Relaxed point defects in PbY4Te3 (I4/mmm)

Each is one defect in a periodic cell, named by the atoms that it adds and removes. Nearby atoms may have rearranged, and its site needn't be the most stable one. Unless it was free, the lattice is the bulk crystal's, which may come from another functional.

One interstitial H atom (HPb4Te12Y16), relaxed in r2SCAN+rVV10 with the lattice free:
33
Lattice="6.1329 6.1427 -0.0219 0.0185 6.0803 12.3394 0.0501 -24.5332 -24.573" pbc="T T T"
Te 3.192 -18.477 -21.534
Te 0.068 -18.517 -18.356
Pb 3.222 -15.346 -18.386
Y 3.142 -15.362 -15.388
Te 3.124 -12.266 -15.389
Y 0.082 -18.411 -15.245
Y 0.056 -15.302 -12.31
Te 3.129 -15.325 -12.255
Y 3.116 -12.23 -12.287
Pb 0.075 -18.382 -12.243
Te 6.059 -9.042 -9.218
Te 3.154 -6.204 -9.25
Y 0.154 -11.943 -9.144
Y 2.814 -9.366 -9.043
H 1.276 -10.515 -7.937
Y 0.169 -9.381 -6.385
Y 3.126 -6.181 -6.164
Pb 3.162 -3.097 -6.164
Te 0.048 -6.223 -6.138
Te 0.075 -9.241 -3.122
Y 3.128 -3.098 -3.13
Te 3.102 -0.003 -3.093
Y 0.054 -6.15 -2.956
Y 0.031 -3.043 -0.065
Y 3.103 0.035 -0.003
Pb 0.052 -6.132 0.087
Te 3.115 -3.066 0.059
Te 5.938 3.345 2.882
Y 0.096 0.191 3.03
Y 2.953 2.958 3.15
Y 0.102 2.952 6.123
Y 3.131 6.064 6.153
Te 0.059 3.02 9.215
